Relaxed structures from a DFT study of the (102) twin boundary in C54 TiSi2

They can include metastable forms and reference structures, such as a clean host or a free molecule. Learned potentials proposed many of the starting structures, and made any amorphous part.

One form of the boundary (64 Si and 32 Ti atoms), relaxed in r2SCAN:
96
Lattice="4.114 6.4025 0 -4.114 6.4025 0 0 0 25.6998" pbc="T T T"
Si 0.716 3.047 0.123
Si -0.737 9.442 0.114
Ti 2.059 9.444 0.119
Si -2.79 5.35 0.924
Ti -0.004 5.35 0.924
Si 2.784 5.342 0.93
Ti -2.068 7.662 1.721
Si 0.702 7.67 1.717
Si -0.725 1.274 1.756
Si -1.357 3.575 2.511
Si 1.317 3.558 2.538
Ti -0.025 9.963 2.506
Si -3.418 5.881 3.298
Si -0.736 5.905 3.294
Ti 2.039 5.871 3.291
Si -1.345 8.216 4.098
Si 1.315 8.202 4.13
Ti -0.037 1.775 4.233
Ti -2.034 4.086 4.879
Si 0.727 4.131 4.913
Si -0.755 10.484 4.921
Si -2.595 6.425 5.601
Si 2.687 6.379 5.579
Ti -0.034 6.459 5.691
Si 0.576 9.075 6.427
Ti -2.079 8.85 6.54
Si -0.624 2.748 6.632
Ti -0.012 0.375 7.54
Si 1.505 6.749 7.581
Si -1.514 6.761 7.771
Si 0.67 4.444 7.921
Ti -2.136 4.373 8.022
Si -0.827 10.799 8.128
Ti 0.023 8.485 8.932
Si -1.305 2.128 9.008
Si 1.294 2.157 9.032
Si -3.396 6.212 9.852
Si -0.617 6.215 9.919
Ti 2.089 6.177 9.862
Si -1.304 10.261 10.545
Si 1.371 10.3 10.533
Ti 0.043 3.892 10.551
Si -0.71 1.591 11.41
Ti -2.046 7.97 11.407
Si 0.74 7.994 11.38
Si -1.356 5.664 12.212
Si 1.347 5.661 12.203
Ti 0.009 12.058 12.201
Ti -2.059 3.361 12.969
Si 0.737 3.363 12.964
Si -0.716 9.758 12.973
Si -2.784 7.463 13.779
Ti 0.004 7.455 13.774
Si 2.79 7.455 13.774
Si -0.702 5.135 14.567
Ti 2.068 5.143 14.571
Si 0.725 11.531 14.606
Ti 0.025 2.842 15.356
Si -1.317 9.246 15.388
Si 1.357 9.23 15.361
Ti -2.039 6.934 16.141
Si 0.736 6.9 16.144
Si 3.418 6.924 16.148
Si 1.345 4.588 16.948
Si -1.315 4.603 16.98
Ti 0.037 11.03 17.083
Ti 2.034 8.719 17.728
Si 0.755 2.321 17.771
Si -0.727 8.674 17.763
Si -2.687 6.426 18.429
Ti 0.034 6.346 18.541
Si 2.595 6.38 18.451
Si -0.576 3.73 19.277
Ti 2.079 3.955 19.39
Si 0.624 10.057 19.482
Si -1.505 6.055 20.431
Ti 0.012 12.43 20.39
Si 1.514 6.044 20.621
Si -0.67 8.36 20.771
Ti 2.136 8.431 20.872
Si 0.827 2.006 20.978
Ti -0.023 4.32 21.782
Si -1.294 10.648 21.882
Si 1.305 10.677 21.858
Ti -2.089 6.628 22.712
Si 3.396 6.593 22.702
Si 0.617 6.59 22.769
Si -1.371 2.505 23.383
Si 1.304 2.544 23.395
Ti -0.043 8.913 23.401
Si -0.74 4.811 24.23
Ti 2.046 4.835 24.256
Si 0.71 11.214 24.26
Ti -0.009 0.746 25.051
Si -1.347 7.144 25.053
Si 1.356 7.141 25.062

One form of the boundary (128 Si and 64 Ti atoms), relaxed in r2SCAN:
192
Lattice="12.342 6.4025 0 -4.114 6.4025 0 0 0 25.7929" pbc="T T T"
Si -0.699 3.316 0.183
Ti 2.079 3.307 0.179
Si 4.879 3.304 0.16
Si 3.458 9.718 0.177
Ti 6.204 9.733 0.161
Si 8.992 9.727 0.168
Si 5.492 5.618 0.941
Ti 8.274 5.626 0.945
Si 6.914 12.032 0.936
Si -2.738 5.621 0.951
Ti 0.034 5.616 0.963
Si 2.797 5.605 0.951
Si 4.895 7.945 1.742
Ti 10.322 7.933 1.743
Si 7.546 7.957 1.73
Si 0.757 1.546 1.781
Si -0.688 7.944 1.757
Ti 2.095 7.923 1.754
Si 6.928 3.837 2.483
Si -1.284 3.825 2.617
Si 1.389 3.844 2.608
Ti 4.173 3.837 2.564
Si 5.512 10.271 2.581
Ti 8.296 10.252 2.59
Ti -2.005 6.147 3.311
Si 0.754 6.146 3.337
Si 3.452 6.149 3.276
Ti 6.229 6.14 3.318
Si 8.977 6.178 3.314
Si 11.726 6.164 3.255
Ti 4.193 8.435 4.148
Si 1.369 8.476 4.113
Si 6.954 8.491 4.123
Si 9.551 8.522 4.12
Ti 0.04 2.035 4.226
Si 2.828 2.103 4.193
Si 7.484 4.346 4.818
Si 4.894 4.34 4.988
Si -0.78 4.373 5.042
Ti 1.995 4.359 5.093
Ti 6.126 10.731 5.066
Si 8.94 10.803 5.176
Si 10.805 6.723 5.414
Si -2.585 6.69 5.604
Si 2.907 6.69 5.577
Si 5.453 6.665 5.636
Ti 0.097 6.75 5.69
Ti 8.163 6.753 5.655
Ti 2.097 8.93 6.542
Si 7.628 9.184 6.51
Si 3.491 2.77 6.577
Ti 10.262 8.852 6.617
Si 0.57 2.667 6.712
Si 4.785 8.858 6.667
Si 8.124 4.631 7.081
Ti 4.207 5.191 7.395
Ti -0.046 0.073 7.493
Si -1.398 6.467 7.637
Si 1.742 6.487 7.64
Si 6.627 6.532 7.64
Si 9.742 6.516 7.648
Si -0.786 4.128 8.192
Ti 6.24 10.53 8.247
Ti 1.946 4.081 8.333
Si 8.965 10.549 8.265
Si 6.255 4.038 8.538
Ti 8.147 8.217 8.969
Ti 0 8.305 8.953
Si 1.29 1.799 9.062
Si 2.843 8.211 9.055
Si 5.364 8.317 9.075
Si 10.975 8.271 9.088
Si 3.394 5.842 9.831
Ti -2.099 5.898 9.898
Si 0.665 5.943 9.883
Si 8.873 5.921 9.895
Si 7.468 12.344 9.899
Ti 6.087 6 9.999
Ti 3.991 10.015 10.615
Ti -0.056 3.605 10.652
Si 2.746 3.601 10.666
Si 6.829 10.02 10.664
Si 9.505 9.993 10.651
Si 5.329 3.608 10.752
Si -0.745 7.71 11.423
Ti 2.047 7.68 11.439
Si 0.684 1.303 11.472
Si 4.785 7.74 11.511
Si 7.481 7.743 11.458
Ti 10.243 7.691 11.468
Si -1.359 5.383 12.259
Si 1.293 5.392 12.258
Ti 4.07 5.401 12.267
Si 6.861 5.403 12.301
Si 9.53 5.392 12.272
Ti 8.193 11.788 12.273
Si -0.764 3.077 13.065
Ti 2.024 3.072 13.058
Si 4.77 3.087 13.073
Si 3.349 9.501 13.057
Ti 6.149 9.498 13.075
Si 8.927 9.489 13.08
Si 1.314 0.773 13.832
Ti -0.046 7.179 13.841
Si 2.736 7.187 13.837
Si 5.431 7.2 13.848
Si 10.966 7.184 13.848
Ti 8.194 7.189 13.859
Si 0.682 4.847 14.626
Ti -2.094 4.871 14.64
Si 3.333 4.86 14.638
Ti 6.133 4.882 14.651
Si 8.916 4.861 14.653
Si 7.471 11.259 14.678
Si 1.3 8.968 15.38
Si 2.716 2.534 15.477
Ti -0.068 2.553 15.487
Ti 4.055 8.968 15.46
Si 6.839 8.961 15.505
Si 9.512 8.98 15.514
Si -3.498 6.641 16.151
Si -0.749 6.627 16.211
Ti 1.999 6.665 16.215
Si 4.776 6.656 16.173
Si 7.474 6.659 16.234
Ti 10.233 6.658 16.207
Si -1.323 4.282 17.016
Si 1.274 4.314 17.019
Si 6.859 4.329 17.01
Ti 4.035 4.37 17.044
Si 5.4 10.702 17.089
Ti 8.188 10.77 17.123
Si 0.744 8.459 17.714
Si 9.008 8.432 17.939
Si 3.334 8.465 17.884
Ti 2.102 2.074 17.962
Ti 6.233 8.446 17.989
Si -0.712 2.002 18.072
Si -2.577 6.082 18.311
Si 2.775 6.14 18.532
Si 5.321 6.115 18.473
Si 10.813 6.115 18.5
Ti 0.065 6.052 18.551
Ti 8.13 6.055 18.587
Si 0.6 3.621 19.406
Ti 6.131 3.875 19.439
Ti -2.034 3.953 19.513
Si 4.737 10.035 19.473
Si 3.443 3.947 19.564
Si 7.658 10.138 19.609
Si 0.104 8.174 19.978
Ti 4.021 7.613 20.291
Ti -4.068 6.33 20.389
Si -1.514 6.289 20.545
Si 1.601 6.273 20.536
Si 6.486 6.318 20.537
Si 9.626 6.338 20.533
Ti 1.988 2.275 21.143
Si 9.014 8.677 21.089
Si -0.737 2.256 21.162
Ti 6.282 8.724 21.229
Si 1.973 8.767 21.435
Ti 8.228 4.5 21.85
Ti 0.081 4.588 21.866
Si -2.747 4.534 21.984
Si 2.864 4.488 21.972
Si 5.385 4.594 21.951
Si 6.938 11.006 21.959
Si 4.834 6.963 22.727
Si 0.76 0.461 22.795
Si -0.645 6.884 22.791
Si 7.563 6.862 22.779
Ti 10.327 6.907 22.795
Ti 2.141 6.805 22.895
Si -1.277 2.812 23.548
Ti 4.237 2.79 23.512
Ti 8.284 9.2 23.548
Si 1.399 2.785 23.56
Si 2.899 9.197 23.648
Si 5.482 9.204 23.563
Ti 6.181 5.125 24.336
Si 8.973 5.095 24.319
Ti -2.015 5.114 24.365
Si 0.747 5.062 24.354
Si 3.443 5.065 24.407
Si 7.544 11.502 24.368
Ti 0.035 1.017 25.169
Si -1.302 7.413 25.168
Si 1.367 7.402 25.197
Ti 4.158 7.404 25.163
Si 6.935 7.413 25.154
Si 9.587 7.422 25.156

One form of the boundary (64 Si and 32 Ti atoms), relaxed in r2SCAN:
96
Lattice="4.114 6.4025 0 -4.114 6.4025 0 0 0 25.8979" pbc="T T T"
Si -2.827 5.635 0.18
Ti -0.067 5.647 0.191
Si 2.711 5.643 0.179
Si -0.794 1.564 0.989
Ti -2.117 7.949 0.989
Si 0.668 7.97 0.98
Si 1.287 3.864 1.731
Si -1.415 3.879 1.822
Ti -0.081 10.263 1.8
Si -3.464 6.168 2.516
Si -0.779 6.172 2.58
Ti 1.988 6.168 2.572
Ti -0.089 2.053 3.393
Si -1.383 8.5 3.357
Si 1.259 8.529 3.397
Si 0.732 4.376 4.072
Si -0.78 10.766 4.241
Ti -2.012 4.369 4.316
Si -2.891 6.706 4.811
Si 2.751 6.685 4.899
Ti -0.014 6.792 4.931
Ti -2.095 8.939 5.795
Si 0.607 9.214 5.816
Si -0.672 2.463 5.902
Si 0.134 4.645 6.342
Ti -0.088 11.663 6.67
Si -1.701 6.47 6.878
Si 1.546 6.565 6.923
Ti -2.005 4.047 7.573
Si 2.014 4.026 7.799
Ti 0.035 8.291 8.225
Si -2.776 8.191 8.332
Si 2.916 8.246 8.358
Si -3.371 5.813 9.121
Si -0.635 5.91 9.128
Ti 2.156 5.973 9.27
Ti 0.149 3.589 9.882
Si 1.403 9.975 9.948
Si -1.19 9.982 10.032
Ti -2.017 7.647 10.722
Si 0.763 7.71 10.723
Si -0.651 1.307 10.79
Si -1.269 5.368 11.537
Si 1.387 5.376 11.577
Ti 0.068 11.777 11.553
Si 0.786 3.07 12.337
Si -0.642 9.467 12.365
Ti 2.108 9.465 12.35
Si -2.711 7.162 13.128
Ti 0.067 7.158 13.14
Si 2.827 7.17 13.129
Si -0.668 4.835 13.929
Ti 2.117 4.856 13.938
Si 0.794 11.241 13.938
Ti 0.081 2.542 14.749
Si -1.287 8.941 14.68
Si 1.415 8.926 14.771
Ti -1.988 6.637 15.521
Si 0.779 6.633 15.529
Si 3.464 6.637 15.465
Si -1.259 4.275 16.346
Si 1.383 4.305 16.306
Ti 0.089 10.751 16.342
Si -0.732 8.429 17.021
Si 0.78 2.039 17.189
Ti 2.012 8.436 17.265
Si -2.751 6.12 17.848
Si 2.891 6.099 17.76
Ti 0.014 6.013 17.88
Ti 2.095 3.866 18.744
Si -0.607 3.591 18.765
Si 0.672 10.342 18.851
Si -0.134 8.16 19.291
Ti 0.088 1.142 19.619
Si 1.701 6.335 19.827
Si -1.546 6.24 19.872
Ti 2.005 8.758 20.522
Si -2.014 8.778 20.748
Ti -0.035 4.514 21.174
Si -2.916 4.559 21.306
Si 2.776 4.613 21.281
Si 0.635 6.895 22.077
Si 3.371 6.992 22.07
Ti -2.156 6.832 22.219
Ti -0.149 9.216 22.831
Si -1.403 2.83 22.897
Si 1.19 2.823 22.981
Si -0.763 5.095 23.672
Ti 2.017 5.158 23.671
Si 0.651 11.498 23.739
Ti -0.068 1.028 24.502
Si -1.387 7.428 24.526
Si 1.269 7.437 24.486
Ti -2.108 3.34 25.299
Si 0.642 3.338 25.314
Si -0.786 9.735 25.286

One form of the boundary (64 Si and 32 Ti atoms), relaxed in r2SCAN:
96
Lattice="4.114 6.4025 0 -4.114 6.4025 0 0 0 26.0249" pbc="T T T"
Si 2.695 7.032 0.449
Si -2.858 7.051 0.461
Ti -0.093 7.051 0.461
Si -0.817 2.948 1.264
Ti -2.136 9.351 1.276
Si 0.633 9.356 1.255
Si 1.249 5.257 2.043
Ti -0.095 11.658 2.048
Si -1.423 5.248 2.05
Si 0.617 1.167 2.832
Ti 1.952 7.568 2.842
Si -0.819 7.575 2.851
Ti -0.114 3.467 3.633
Si -1.416 9.888 3.662
Si 1.224 9.875 3.678
Si 0.613 5.766 4.423
Si 3.319 5.785 4.428
Ti -2.147 5.78 4.456
Si -2.87 8.124 5.209
Ti -0.08 8.078 5.247
Si 2.698 8.115 5.225
Si -0.825 3.975 6.039
Ti 2.016 4.014 6.077
Si 0.639 10.432 6.233
Si -1.379 6.273 6.739
Si 1.383 6.379 6.698
Ti 4.035 6.423 6.783
Si 0.485 2.446 7.505
Si -0.77 8.895 7.555
Ti 2.011 8.699 7.733
Si -2.643 6.699 8.712
Si 1.5 4.193 8.792
Ti -0.046 6.85 8.793
Si 2.567 6.497 8.988
Ti 0.078 10.815 9.012
Si -1.269 4.423 9.356
Ti 0.065 2.212 10.164
Si 1.427 8.732 10.274
Si -1.361 8.923 10.323
Si 3.62 6.276 11.144
Ti -1.94 6.368 11.065
Si 0.769 6.412 11.132
Si -1.196 3.984 11.803
Si 1.428 4.008 11.874
Ti 0.119 10.372 11.94
Si 0.831 1.711 12.655
Si -0.646 8.081 12.693
Ti 2.142 8.071 12.652
Si -2.695 5.773 13.461
Ti 0.093 5.754 13.473
Si 2.858 5.754 13.474
Si -0.633 3.449 14.267
Ti 2.136 3.454 14.288
Si 0.817 9.857 14.277
Ti 0.095 1.147 15.06
Si -1.249 7.548 15.056
Si 1.423 7.557 15.063
Si -0.617 11.638 15.844
Ti -1.952 5.237 15.855
Si 0.819 5.23 15.863
Ti 0.114 9.338 16.646
Si -1.224 2.929 16.691
Si 1.416 2.917 16.674
Si -3.319 7.02 17.441
Si -0.613 7.039 17.435
Ti 2.147 7.025 17.469
Si -2.698 4.69 18.237
Si 2.87 4.681 18.221
Ti 0.08 4.727 18.26
Ti -2.016 8.791 19.09
Si 0.825 8.83 19.052
Si -0.639 2.373 19.245
Si -1.383 6.426 19.71
Ti -4.035 6.382 19.795
Si 1.379 6.532 19.751
Si -0.485 10.359 20.518
Si 0.77 3.91 20.568
Ti -2.011 4.105 20.745
Si 2.643 6.106 21.724
Ti 0.046 5.955 21.805
Si -1.5 8.612 21.804
Ti -0.078 1.99 22.025
Si -2.567 6.308 22
Si 1.269 8.382 22.368
Ti -0.065 10.593 23.177
Si 1.361 3.882 23.336
Si -1.427 4.073 23.286
Si -0.769 6.393 24.145
Ti 1.94 6.437 24.078
Si -3.62 6.529 24.156
Si 1.196 8.821 24.815
Si -1.428 8.797 24.886
Ti -0.119 2.433 24.952
Ti -2.142 4.734 25.664
Si 0.646 4.724 25.705
Si -0.831 11.094 25.668

The cleaved cell (64 Si and 32 Ti atoms), relaxed in r2SCAN:
96
Lattice="4.114 6.4025 0 -4.114 6.4025 0 0 0 38.6998" pbc="T T F"
Si 1.699 7.415 6.866
Ti 4.035 6.4 7.07
Si -1.5 6.476 7.167
Ti -2.172 4.03 7.72
Si 0.522 4.023 7.714
Si -0.817 10.484 7.833
Si -2.724 8.226 8.425
Ti -0.007 8.144 8.538
Si -1.142 1.853 8.593
Si -0.674 5.796 9.31
Ti 2.053 5.886 9.261
Si -3.407 5.85 9.355
Si 1.35 9.957 10.137
Ti 0.029 3.521 10.187
Si -1.356 9.99 10.171
Si -0.722 1.221 10.938
Si 0.734 7.649 10.917
Ti -2.056 7.652 10.913
Si -1.307 5.333 11.725
Si 1.349 5.334 11.695
Ti 0.021 11.73 11.752
Si -0.704 9.431 12.54
Ti 2.06 9.425 12.537
Si 0.738 3.012 12.555
Si -2.759 7.122 13.296
Ti 0.017 7.124 13.301
Si 2.765 7.123 13.303
Si -0.708 4.788 14.089
Ti 2.071 4.815 14.095
Si 0.748 11.189 14.136
Ti 0.048 2.488 14.963
Si -1.298 8.927 14.961
Si 1.371 8.886 14.975
Ti -2.02 6.606 15.643
Si 3.506 6.566 15.586
Si 0.723 6.568 15.65
Si 1.299 4.222 16.469
Si -1.302 4.251 16.497
Ti 0.03 10.698 16.577
Si -0.824 8.389 17.38
Ti 1.978 8.408 17.491
Si 0.677 1.936 17.583
Si 2.599 6.019 17.73
Si -2.604 6.033 17.922
Ti -0.009 6.008 17.961
Si -0.617 3.633 18.874
Ti 2.04 3.93 18.962
Si 0.582 10.118 19.082
Ti -0.03 12.732 19.81
Si -1.426 6.405 19.925
Si 1.525 6.36 19.901
Si 0.735 2.252 20.587
Si -0.752 8.704 20.579
Ti 2.087 8.704 20.628
Ti -0.029 4.612 21.269
Si -2.795 4.589 21.376
Si 2.779 4.57 21.402
Ti -2.066 6.918 22.215
Si 0.712 6.904 22.214
Si 3.385 6.879 22.212
Si -1.341 2.809 22.991
Si 1.327 2.83 22.958
Ti -0.014 9.227 22.99
Si -0.718 5.115 23.75
Ti 2.06 5.128 23.778
Si 0.72 11.522 23.8
Ti 0.008 1.041 24.579
Si -1.323 7.441 24.575
Si 1.336 7.434 24.592
Ti -2.046 3.344 25.378
Si 0.727 3.351 25.359
Si -0.722 9.751 25.38
Si 2.785 5.644 26.152
Si -2.764 5.654 26.164
Ti -0.002 5.653 26.166
Ti -2.049 7.961 26.947
Si -0.713 1.569 26.987
Si 0.736 7.972 26.962
Si 1.315 3.856 27.742
Si -1.334 3.879 27.772
Ti -0.011 10.283 27.777
Si -3.424 6.214 28.533
Ti 2.073 6.156 28.512
Si -0.723 6.19 28.557
Si -1.356 8.487 29.342
Ti -0.012 2.114 29.424
Si 1.37 8.433 29.38
Si 0.893 4.48 30.091
Ti -2.075 4.377 30.155
Si -0.683 10.852 30.258
Si -2.891 6.717 30.872
Ti -0.123 6.663 30.972
Si 2.571 6.656 30.979
Si 0.547 9.11 31.527
Ti -2.152 9.034 31.625
Si -0.367 3.653 31.834

The cleaved cell (64 Si and 32 Ti atoms, net moment 1 μB), relaxed in r2SCAN under constraints:
96
Lattice="4.114 6.4025 0 -4.114 6.4025 0 0 0 38.6998" pbc="T T F"
Si -0.584 2.809 6.965
Ti -2.04 9.019 6.971
Si 1.496 6.698 7.531
Ti 0.099 0.378 7.585
Si -1.202 6.724 7.627
Ti -2.098 4.409 8.34
Si 0.749 4.43 8.307
Si -0.715 10.831 8.312
Si 2.71 8.467 9.107
Si -2.758 8.507 9.234
Ti 0.002 8.49 9.153
Si -3.39 6.21 9.967
Si -0.697 6.202 9.972
Ti 2.066 6.156 9.98
Si -1.313 10.277 10.748
Si 1.349 10.302 10.749
Ti 0.008 3.894 10.752
Si -0.722 1.584 11.548
Si 0.73 7.985 11.545
Ti -2.04 7.975 11.581
Si -1.334 5.666 12.365
Si 1.347 5.664 12.353
Ti 0.011 12.071 12.352
Ti -2.054 3.359 13.143
Si 0.734 3.365 13.136
Si -0.715 9.766 13.145
Si -2.784 7.463 13.944
Ti 0.004 7.455 13.938
Si 2.79 7.455 13.938
Si -0.702 5.135 14.731
Ti 2.068 5.143 14.735
Si 0.725 11.531 14.77
Ti 0.025 2.842 15.52
Si 1.357 9.23 15.525
Si -1.317 9.246 15.552
Ti -2.039 6.934 16.305
Si 0.736 6.9 16.308
Si 3.418 6.924 16.312
Si -1.315 4.603 17.144
Si 1.345 4.588 17.112
Ti 0.037 11.03 17.247
Si 0.755 2.321 17.935
Si -0.727 8.674 17.927
Ti 2.034 8.719 17.893
Si -2.687 6.426 18.593
Si 2.595 6.38 18.615
Ti 0.034 6.346 18.705
Si -0.576 3.73 19.441
Ti 2.079 3.955 19.554
Si 0.624 10.057 19.646
Si -1.505 6.055 20.595
Ti 0.012 12.43 20.554
Si 1.514 6.044 20.785
Si -0.67 8.36 20.935
Ti 2.136 8.431 21.036
Si 0.827 2.006 21.142
Ti -0.023 4.32 21.946
Si -1.294 10.648 22.046
Si 1.305 10.677 22.022
Ti -2.089 6.628 22.876
Si 0.617 6.59 22.933
Si 3.396 6.593 22.866
Si -1.371 2.505 23.547
Si 1.304 2.544 23.559
Ti -0.043 8.913 23.565
Si -0.74 4.811 24.394
Ti 2.046 4.835 24.421
Si 0.71 11.214 24.424
Ti -0.009 0.746 25.215
Si -1.347 7.144 25.217
Si 1.356 7.141 25.226
Si 0.716 3.047 25.987
Si -0.737 9.442 25.978
Ti 2.059 9.444 25.982
Si 2.782 5.345 26.803
Si -2.79 5.352 26.761
Ti -0.007 5.354 26.774
Si -0.744 1.274 27.577
Ti -2.045 7.679 27.594
Si 0.691 7.669 27.619
Si -1.35 3.586 28.366
Si 1.33 3.558 28.373
Ti -0.029 9.967 28.425
Si -3.36 5.908 29.099
Ti 2.026 5.841 29.185
Si -0.747 5.905 29.153
Ti -0.022 1.776 29.951
Si 1.499 8.159 29.971
Si -1.538 8.097 30.111
Ti -2.048 4.115 30.734
Si 0.625 4.103 30.663
Si -0.514 10.982 30.828
Si -2.899 6.44 31.446
Ti -0.036 6.376 31.503
Si 2.705 6.672 31.663
Si 0.078 8.892 31.735

The cleaved cell (64 Si and 32 Ti atoms), relaxed in r2SCAN under constraints:
96
Lattice="4.114 6.4025 0 -4.114 6.4025 0 0 0 38.6998" pbc="T T F"
Si 1.683 7.741 6.865
Ti -0.091 0.33 7.068
Si -1.515 6.814 7.17
Ti -2.178 4.368 7.724
Si 0.513 4.362 7.713
Si -0.825 10.818 7.831
Si 1.38 2.159 8.433
Ti -0.015 8.48 8.541
Si -1.154 2.184 8.589
Si -0.684 6.137 9.315
Ti 2.046 6.22 9.265
Si -3.41 6.189 9.355
Si 1.342 10.298 10.135
Ti 0.018 3.861 10.18
Si -1.367 10.326 10.167
Si -0.737 1.555 10.939
Ti -2.061 7.988 10.92
Si 0.726 7.986 10.923
Si -1.318 5.68 11.741
Si 1.351 5.679 11.704
Ti 0.017 12.066 11.754
Ti -2.052 3.365 12.522
Si 0.742 3.357 12.532
Si -0.702 9.765 12.529
Si -2.784 7.463 13.321
Ti 0.004 7.455 13.315
Si 2.79 7.455 13.315
Si -0.702 5.135 14.109
Ti 2.068 5.143 14.112
Si 0.725 11.531 14.148
Ti 0.025 2.842 14.897
Si -1.317 9.246 14.929
Si 1.357 9.23 14.903
Ti -2.039 6.934 15.683
Si 0.736 6.9 15.685
Si 3.418 6.924 15.689
Si -1.315 4.603 16.521
Si 1.345 4.588 16.489
Ti 0.037 11.03 16.625
Si 0.755 2.321 17.312
Si -0.727 8.674 17.304
Ti 2.034 8.719 17.27
Si -2.687 6.426 17.971
Si 2.595 6.38 17.992
Ti 0.034 6.346 18.083
Si -0.576 3.73 18.819
Ti 2.079 3.955 18.931
Si 0.624 10.057 19.023
Ti 0.012 12.43 19.931
Si -1.505 6.055 19.972
Si 1.514 6.044 20.163
Si -0.67 8.36 20.312
Ti 2.136 8.431 20.413
Si 0.827 2.006 20.519
Ti -0.023 4.32 21.324
Si -1.294 10.648 21.423
Si 1.305 10.677 21.399
Si 3.396 6.593 22.244
Ti -2.089 6.628 22.253
Si 0.617 6.59 22.311
Si -1.371 2.505 22.925
Si 1.304 2.544 22.937
Ti -0.043 8.913 22.942
Si -0.74 4.811 23.772
Ti 2.046 4.835 23.798
Si 0.71 11.214 23.801
Ti -0.009 0.746 24.593
Si -1.347 7.144 24.594
Si 1.356 7.141 24.604
Si 0.716 3.047 25.364
Si -0.737 9.442 25.355
Ti 2.059 9.444 25.36
Si -2.785 5.344 26.171
Si 2.777 5.333 26.16
Ti -0.015 5.353 26.172
Si -0.728 1.269 26.993
Ti -2.065 7.658 26.954
Si 0.71 7.675 26.965
Si 1.296 3.55 27.746
Si -1.356 3.574 27.768
Ti -0.033 9.977 27.77
Si -3.445 5.908 28.536
Ti 2.052 5.854 28.514
Si -0.739 5.885 28.559
Si -1.378 8.183 29.347
Ti -0.033 1.809 29.427
Si 1.352 8.133 29.376
Si 0.872 4.174 30.096
Ti -2.094 4.072 30.157
Si -0.705 10.551 30.256
Si -2.908 6.409 30.87
Ti -0.141 6.357 30.971
Si 2.554 6.351 30.979
Si 0.521 8.809 31.522
Ti -2.174 8.729 31.625
Si -0.392 3.344 31.835
